Relaxed point defects in Cu3In2GaSe6 (C2)

Each is one defect in a periodic cell, named by the atoms that it adds and removes. Nearby atoms may have rearranged, and its site needn't be the most stable one. Unless it was free, the lattice is the bulk crystal's, which may come from another functional.

Rh in place of one Cu atom (Cu17Ga6In12RhSe36, charge +2, atomic moments summing to 1.7 μB), loosely relaxed in r2SCAN:
72
Lattice="0 11.4922 0 4.0352 0 -12.1763 -12.1607 5.7461 0.0171" pbc="T T T"
Se 2.057 1.53 -12.153
In 4.035 5.739 -12.174
Rh 4.008 11.475 -12.161
Se -1.915 7.237 -12.141
Se -5.965 12.965 -12.135
Se -0.033 4.229 -10.285
Se -4.081 9.963 -10.284
Cu -2.053 2.888 -10.222
Cu -6.099 8.633 -10.208
Cu 1.998 8.613 -10.223
Se -8.131 15.662 -10.208
Ga 2.011 2.896 -10.095
Ga -2.045 8.606 -10.119
Ga -6.045 14.318 -10.111
Se -4.051 4.234 -10.021
Se -8.105 9.983 -10.012
Se -0.007 9.967 -10.036
Se -5.959 7.207 -8.263
Se 2.154 7.208 -8.276
Se -1.914 12.947 -8.284
Cu -4.043 5.758 -8.153
In -0.001 5.755 -8.16
In -4.057 11.481 -8.155
Cu -0.002 11.494 -8.176
Se 1.886 1.503 -8.092
In -8.111 5.77 -8.105
Se -2.153 7.25 -8.09
Cu -8.093 11.502 -8.131
Se -6.202 12.989 -8.074
Se -4.177 4.345 -6.21
Se -8.231 10.093 -6.197
Se -0.134 10.088 -6.225
In -2.028 2.878 -6.099
Cu -10.14 8.62 -6.07
In -6.082 8.624 -6.069
Cu -2.039 8.61 -6.085
In -10.14 14.375 -6.072
Cu -6.082 14.358 -6.071
Se 0.112 4.349 -5.965
Se -3.944 10.096 -5.952
Se -7.989 15.836 -5.931
Se -1.918 7.238 -4.089
Se -10.009 7.253 -4.071
In -0.009 11.522 -4.058
Se -5.97 12.992 -4.072
In -4.064 5.736 -4.011
Cu -0.027 5.749 -4.025
Cu -8.117 5.756 -3.988
In -8.118 11.497 -4.004
Cu -4.074 11.506 -4.01
Se -6.205 7.203 -3.887
Se -10.276 12.952 -3.888
Se -2.162 12.957 -3.905
Se -8.123 4.222 -2.129
Se -0.029 4.237 -2.141
Ga -10.14 8.649 -2.07
Ga -2.062 8.576 -2.054
Se -4.073 9.972 -2.145
Cu -2.038 2.895 -1.962
Ga -6.08 14.352 -2.045
Se -4.053 4.224 -1.876
Cu -6.08 8.625 -1.938
Se 0.014 9.933 -1.94
Se -8.097 9.97 -1.873
Cu -10.119 14.353 -1.932
In -8.071 5.721 0.008
Cu -4.068 5.733 0.002
Se -2.159 7.221 -0.029
Se -10.218 7.26 -0.025
Cu -8.093 11.474 0.01
In -4.106 11.459 -0.004
Se -6.22 12.989 -0.022

Rh in place of one Cu atom (Cu17Ga6In12RhSe36, atomic moments summing to 1.7 μB), loosely relaxed in r2SCAN:
72
Lattice="0 11.4922 0 4.0352 0 -12.1763 -12.1607 5.7461 0.0171" pbc="T T T"
In -8.125 11.515 -12.154
Cu -4.051 11.497 -12.152
Cu -8.12 17.202 -12.158
In -4.072 5.738 -12.15
Se -6.228 7.214 -12.118
Se -1.929 7.236 -12.124
Se -5.961 12.98 -12.113
Cu -2.044 2.885 -10.253
Ga 2.014 2.89 -10.261
Se -0.03 4.235 -10.302
Se -4.075 9.978 -10.269
Se -8.136 15.697 -10.272
Cu -6.102 8.649 -10.189
Cu 1.996 8.617 -10.234
Ga -2.047 8.616 -10.115
Se -0.009 9.973 -10.055
Ga -6.098 14.363 -10.109
Se -4.056 4.225 -10.021
Se -8.116 9.99 -10.037
Se 1.878 1.471 -8.302
Se -5.964 7.216 -8.252
Se 2.135 7.209 -8.276
Se -1.927 12.963 -8.291
In -8.106 5.751 -8.172
Cu -4.043 5.77 -8.167
Cu -0.031 11.49 -8.189
In -0.007 5.731 -8.15
Se -2.148 7.258 -8.085
Cu -8.114 11.49 -8.14
In -4.067 11.495 -8.145
Se -6.22 12.991 -8.081
Se -4.18 4.357 -6.213
Se -8.268 10.068 -6.197
Se -0.121 10.117 -6.206
Rh 2.016 2.645 -6.102
In -2.041 2.883 -6.099
In -6.087 8.631 -6.067
Cu -2.027 8.629 -6.081
In 2.018 8.631 -6.088
Cu -6.098 14.377 -6.083
Se 0.138 4.324 -5.945
Se -3.948 10.103 -5.944
Se -8.005 15.87 -5.947
Se -1.907 7.25 -4.08
Se -5.966 13.005 -4.078
Cu -0.015 5.75 -4.015
Cu -8.112 5.762 -3.973
In -4.058 5.753 -4.012
In -8.113 11.487 -4
Cu -4.069 11.515 -3.992
In -0.009 11.505 -3.99
Se -10.006 7.248 -3.884
Se -6.201 7.218 -3.875
Se -10.261 12.957 -3.884
Se -2.155 12.967 -3.911
Se -8.12 4.227 -2.112
Se -0.007 4.246 -2.117
Ga -2.02 8.621 -2.053
Se -4.068 9.967 -2.14
Ga -6.074 14.368 -2.052
Cu -2.018 2.909 -1.977
Se -4.048 4.239 -1.885
Ga -10.138 8.639 -1.902
Cu -6.079 8.632 -1.917
Se -8.093 9.986 -1.852
Se 0.02 9.957 -1.886
Cu -10.116 14.357 -1.921
Se -1.89 1.467 -0.049
Cu -4.06 5.753 -0.001
Se -2.158 7.242 -0.043
In -4.048 11.485 -0.014
Se -6.19 12.985 -0.045

Rh in place of one Cu atom (Cu17Ga6In12RhSe36, charge -2), loosely relaxed in r2SCAN:
72
Lattice="0 11.4922 0 4.0352 0 -12.1763 -12.1607 5.7461 0.0171" pbc="T T T"
Cu -0.001 5.696 -12.166
Se 2.124 1.483 -12.118
Se -6.211 7.185 -12.119
Se -1.866 7.251 -12.065
Cu -4.051 11.503 -12.062
Se -5.961 12.989 -12.135
Cu 1.946 8.729 -10.362
Se -8.129 15.721 -10.287
Cu -2.033 2.861 -10.165
Se -0.008 4.216 -10.245
Se -8.083 9.974 -10.151
Se -4.07 9.976 -10.187
Ga -6.042 14.435 -10.174
Ga 2.028 2.857 -10.087
Cu -6.067 8.591 -10.138
Se -4.008 4.282 -10.027
Ga -2.03 8.628 -10.046
Se -0.025 10.07 -10.009
Cu -8.144 11.867 -8.716
Se 2.021 7.361 -8.383
In -8.112 5.738 -8.152
Se -5.976 7.191 -8.183
Se -1.938 12.922 -8.211
Se -6.148 13.128 -8.167
Cu -4.06 5.739 -8.09
In 0.022 5.727 -8.094
Cu 0.106 11.602 -8.073
Se 2.011 1.628 -7.977
Se -2.151 7.233 -8.04
In -4.11 11.435 -7.986
Se -7.957 10.76 -6.644
Se -4.154 4.294 -6.159
Se -0.123 10.079 -6.188
Cu -2.129 8.683 -6.057
In -1.93 2.909 -6.044
In -6.744 8.512 -5.99
In -10.119 14.328 -6.044
Cu -6.084 14.278 -5.969
Se 0.308 4.285 -5.941
Se -4.19 9.913 -5.918
Se -7.987 15.827 -5.937
Rh -9.391 8.922 -5.724
Cu -0.027 5.744 -4.058
Se -1.924 7.236 -4.081
In -8.62 10.919 -4.129
Cu -4.213 11.506 -4.111
In -4.062 5.723 -3.977
Se -9.937 7.238 -4.004
In 0.012 11.546 -4.025
Se -6.21 12.837 -4.028
Cu -8.081 5.683 -3.925
Se -2.218 12.903 -3.916
Se -6.177 7.153 -3.769
Se -10.286 12.96 -3.848
Se 0.003 4.18 -2.173
Se -8.116 4.188 -2.069
Ga -2.039 8.637 -2.079
Se -4.068 10.002 -2.149
Ga -6.095 14.253 -2.11
Cu -2.02 2.838 -1.968
Se -4.061 4.167 -1.871
Ga -10.101 8.556 -1.943
Cu -6.058 8.637 -1.875
Se -0.004 9.99 -1.901
Cu -10.148 14.385 -1.918
Se -8.106 9.945 -1.718
In 0.011 5.753 -0.094
Se -2.151 7.235 -0.079
In -8.045 5.76 0.005
In -4.07 11.495 -0.012
Cu -0.016 11.482 -0.005
Se -6.198 12.993 0.003

Rh in place of one Cu atom (Cu17Ga6In12RhSe36, charge -1, atomic moments summing to 0.9 μB), loosely relaxed in r2SCAN:
72
Lattice="0 11.4922 0 4.0352 0 -12.1763 -12.1607 5.7461 0.0171" pbc="T T T"
Se 1.798 7.152 -12.154
In 0.037 11.482 -12.151
Cu -0.104 5.69 -12.114
Se -1.948 7.241 -12.12
Cu -3.992 11.453 -12.138
Se -5.928 12.892 -12.082
Se -8.115 15.792 -10.432
Se -0.038 4.169 -10.258
Cu 2.035 8.684 -10.266
Se -4.07 9.965 -10.254
Ga 2.03 2.822 -10.171
Cu -2.091 2.87 -10.236
Cu -6.126 8.671 -10.205
Ga -6.129 14.387 -10.159
Se -4.072 4.247 -10.063
Ga -2.029 8.625 -10.103
Se -8.141 10.003 -10.023
Se -0.005 10.004 -9.983
Se -5.975 7.192 -8.298
Se 2.123 7.303 -8.251
Se -1.917 12.933 -8.294
In -8.121 5.698 -8.214
Cu -4.02 5.783 -8.183
In 0.023 5.775 -8.19
Cu -8.156 11.546 -8.164
Se 1.896 1.468 -8.135
Se -2.124 7.284 -8.065
In -4.089 11.518 -8.147
Se -6.242 13.02 -8.12
Cu -0.015 11.436 -7.997
Se -4.18 4.318 -6.266
Cu 2.021 2.876 -6.169
Se -8.213 10.081 -6.249
In -2.011 2.86 -6.114
In -6.077 8.6 -6.109
Cu -1.926 8.715 -6.07
In 1.876 8.759 -6.056
Cu -6.113 14.363 -6.104
Se 0.116 4.354 -6.003
Se -3.949 10.088 -5.967
Se -8.023 15.842 -5.978
Se -0.139 10.309 -5.885
In -4.103 5.686 -4.062
Se -1.986 7.189 -4.132
Se -9.994 7.331 -4.097
In -8.092 11.502 -4.076
Se -5.959 13.007 -4.086
Cu -8.147 5.781 -4.035
Cu -0.051 5.754 -4.046
Cu -4.073 11.476 -4.004
Se -10.247 12.902 -3.955
Se -6.209 7.205 -3.906
Se -2.228 13.012 -3.913
In 0.005 11.818 -3.219
Se -8.143 4.232 -2.15
Se -0.013 4.256 -2.161
Ga -10.059 8.715 -2.098
Se -4.06 9.963 -2.118
Ga -6.106 14.358 -2.051
Cu -2.079 2.95 -1.963
Ga -2.15 8.441 -2.045
Se -0.009 9.455 -1.989
Se -4.106 4.254 -1.876
Cu -6.052 8.614 -1.944
Se -8.03 10.036 -1.908
Cu -9.967 14.172 -1.934
Rh 0.14 11.474 -0.557
Se -1.836 1.478 -0.057
Se -10.245 7.375 -0.057
In -8.158 5.774 -0.015
In -0.023 5.751 -0.018
Se -6.168 12.978 -0.039

Rh in place of one Cu atom (Cu17Ga6In12RhSe36, charge +1, atomic moments summing to 2.6 μB), loosely relaxed in r2SCAN:
72
Lattice="0 11.4922 0 4.0352 0 -12.1763 -12.1607 5.7461 0.0171" pbc="T T T"
Se 2.056 1.539 -12.153
Se -1.92 7.236 -12.14
Rh 4.007 11.474 -12.148
Se -5.965 12.962 -12.13
Se -0.038 4.231 -10.286
Se -4.083 9.962 -10.282
Cu -2.057 2.887 -10.227
Cu -6.106 8.632 -10.214
Cu 1.985 8.603 -10.228
Se -8.133 15.65 -10.194
Ga 2 2.899 -10.095
Ga -2.049 8.609 -10.122
Ga -6.05 14.314 -10.106
Se -4.056 4.232 -10.021
Se -8.113 9.984 -10.02
Se -0.011 9.972 -10.04
Se -5.962 7.208 -8.264
Se 2.149 7.205 -8.273
Se -1.916 12.947 -8.285
Cu -4.043 5.757 -8.155
In -0.007 5.754 -8.16
Cu -0.004 11.494 -8.174
Se 1.888 1.499 -8.099
In -8.112 5.768 -8.1
Se -2.154 7.252 -8.095
Cu -8.095 11.497 -8.137
In -4.053 11.475 -8.15
Se -6.201 12.984 -8.073
Se -4.176 4.346 -6.207
Se -8.234 10.091 -6.193
Se -0.128 10.089 -6.219
In -2.031 2.879 -6.103
Cu 2.019 2.867 -6.092
In -6.086 8.627 -6.073
Cu -2.033 8.609 -6.088
In -10.14 14.376 -6.07
Cu -6.079 14.358 -6.072
Se 0.111 4.348 -5.969
Se -3.942 10.091 -5.951
Se -7.991 15.836 -5.93
Se -1.912 7.244 -4.085
Se -10.01 7.252 -4.07
In -0.004 11.519 -4.052
Se -5.97 12.993 -4.068
In -4.061 5.746 -4.012
Cu -0.024 5.749 -4.025
Cu -8.113 5.758 -3.986
In -8.117 11.496 -4.001
Cu -4.071 11.507 -4.01
Se -6.204 7.208 -3.889
Se -10.272 12.952 -3.887
Se -2.158 12.957 -3.906
Se -8.119 4.225 -2.126
Se -0.023 4.237 -2.143
Ga -10.137 8.648 -2.072
Ga -2.055 8.584 -2.053
Se -4.066 9.974 -2.145
Cu -2.035 2.901 -1.967
Ga -6.082 14.354 -2.045
Se -4.055 4.227 -1.878
Cu -6.068 8.626 -1.94
Se 0.018 9.933 -1.935
Se -8.093 9.969 -1.876
Cu -10.108 14.348 -1.931
In -8.075 5.718 0.012
Cu -4.067 5.737 0.003
In 0 5.739 0
Se -2.157 7.22 -0.035
Se -10.22 7.263 -0.028
Cu -8.092 11.473 0.008
In -4.105 11.462 -0.006
Se -6.218 12.989 -0.025

Rh in place of one Cu atom (Cu17Ga6In12RhSe36, charge +3, atomic moments summing to 0.8 μB), relaxed in r2SCAN:
72
Lattice="0 11.4922 0 4.0352 0 -12.1763 -12.1607 5.7461 0.0171" pbc="T T T"
Se 2.07 1.53 -12.16
In -8.124 11.495 -12.157
Rh 4.006 11.47 -12.153
Se -1.916 7.239 -12.142
Se -5.951 12.955 -12.135
Se -0.035 4.234 -10.29
Se -4.082 9.966 -10.287
Cu -2.046 2.887 -10.229
Cu -6.094 8.632 -10.213
Cu 2.007 8.611 -10.223
Se -8.136 15.672 -10.216
Ga 2.018 2.911 -10.101
Ga -2.041 8.614 -10.124
Ga -6.037 14.319 -10.118
Se -4.041 4.23 -10.016
Se -8.094 9.989 -10.009
Se 0.004 9.97 -10.039
Se -5.952 7.21 -8.266
Se 2.163 7.217 -8.275
Se -1.907 12.948 -8.291
Cu -4.039 5.762 -8.152
In 0.003 5.763 -8.173
In -4.05 11.482 -8.153
Cu -0.002 11.494 -8.177
Se 1.887 1.503 -8.105
In -8.107 5.779 -8.111
Se -2.15 7.256 -8.094
Cu -8.093 11.504 -8.121
Se -6.203 12.992 -8.078
Se -4.175 4.346 -6.217
Se -8.241 10.094 -6.19
Se -0.133 10.1 -6.217
In -2.021 2.882 -6.108
Cu -10.136 8.609 -6.07
In -6.083 8.631 -6.071
Cu -2.021 8.611 -6.087
In -10.137 14.391 -6.07
Cu -6.073 14.358 -6.069
Se 0.126 4.351 -5.973
Se -3.932 10.087 -5.955
Se -7.976 15.839 -5.938
Se -10.002 7.246 -4.064
Se -1.906 7.249 -4.083
Se -5.968 12.993 -4.072
In -4.057 5.743 -4.018
Cu -8.102 5.753 -3.992
Cu -0.016 5.753 -4.038
In -8.123 11.509 -3.995
Cu -4.068 11.506 -4.025
In -0.006 11.53 -4.044
Se -6.201 7.207 -3.89
Se -10.281 12.966 -3.882
Se -2.164 12.963 -3.907
Se -4.08 9.975 -2.155
Se -8.132 4.228 -2.132
Se -0.028 4.245 -2.148
Ga -10.14 8.655 -2.07
Cu -2.031 2.902 -1.967
Ga -2.064 8.588 -2.047
Ga -6.08 14.362 -2.049
Se -4.047 4.225 -1.879
Cu -6.075 8.624 -1.941
Se 0.022 9.947 -1.92
Se -8.093 9.969 -1.877
Cu -10.122 14.354 -1.922
In -8.072 5.72 0.011
Cu -4.073 5.733 -0.003
Se -10.233 7.249 -0.018
Se -2.169 7.22 -0.028
Cu -8.076 11.469 0.005
In -4.098 11.463 -0.01
Se -6.212 12.992 -0.031
